Relaxed structures: Fm-3m NaI(100) on P213 FeSi(100)

1 cell of NaI(100) on 1 of FeSi(100), with [01-1] along [010]; the film is strained by −2.5% and −2.5% in the plane and +1.3% along its normal. The learned potential PET-MAD placed the film on the substrate, for up to three pairs of terminations. DFT then relaxed up to 6 Å on each side of the interface, with the rest of the substrate held and the rest of the film rigid, and the same atoms of each slab alone.

The interface (22 Fe, 6 I, 6 Na and 22 Si atoms), relaxed in r2SCAN+rVV10:
56
Lattice="4.3987 0 0 0 4.3987 0 0 0 56" pbc="T T F"
Si 3.885 1.784 7.284
Fe 1.69 2.608 7.318
Si 1.798 0.404 7.951
Fe 3.938 3.939 8.161
Fe 0.479 1.694 9.392
Si 2.604 2.604 9.429
Fe 2.691 0.493 10.347
Si 0.401 3.992 10.255
Fe 1.706 2.692 11.545
Si 3.991 1.797 11.642
Si 1.798 0.401 12.438
Fe 3.902 3.902 12.533
Fe 0.497 1.703 13.739
Si 2.601 2.601 13.835
Si 0.401 3.997 14.637
Fe 2.696 0.497 14.733
Fe 1.703 2.696 15.939
Si 3.997 1.798 16.034
Si 1.798 0.401 16.837
Fe 3.902 3.902 16.932
Fe 0.497 1.703 18.138
Si 2.601 2.601 18.233
Si 0.401 3.997 19.036
Fe 2.696 0.497 19.131
Fe 1.703 2.696 20.337
Si 3.997 1.798 20.433
Si 1.798 0.401 21.235
Fe 3.902 3.902 21.331
Fe 0.497 1.703 22.537
Si 2.601 2.601 22.632
Si 0.401 3.997 23.435
Fe 2.696 0.497 23.53
Fe 1.703 2.696 24.736
Si 3.997 1.798 24.831
Si 1.795 0.399 25.638
Fe 3.909 3.904 25.721
Fe 0.498 1.706 26.926
Si 2.603 2.616 27.025
Fe 2.708 0.51 27.87
Si 0.406 3.995 27.867
Fe 1.724 2.635 29.113
Si 3.977 1.835 29.306
Si 1.717 0.388 29.916
Fe 3.894 4.033 30.102
Na 2.005 2.026 32.425
I 4.175 4.118 32.756
I 1.969 1.885 35.851
Na 4.168 4.083 35.96
Na 1.987 1.892 39.119
I 4.187 4.091 39.119
I 1.987 1.892 42.352
Na 4.187 4.091 42.352
I 4.189 4.091 45.536
Na 1.994 1.893 45.611
Na 4.194 4.093 48.655
I 1.994 1.892 48.858

The strained slab of Fm-3m NaI(100) alone (6 I and 6 Na atoms), relaxed in r2SCAN+rVV10:
12
Lattice="4.3987 0 0 0 4.3987 0 0 0 30.24" pbc="T T F"
I 4.229 4.11 7.001
Na 2.031 1.912 7.204
Na 4.226 4.11 10.24
I 2.027 1.911 10.315
Na 2.024 1.91 13.5
I 4.224 4.11 13.5
I 2.024 1.91 16.732
Na 4.224 4.11 16.732
I 4.226 4.109 19.917
Na 2.031 1.912 19.991
Na 4.232 4.111 23.035
I 2.031 1.911 23.239
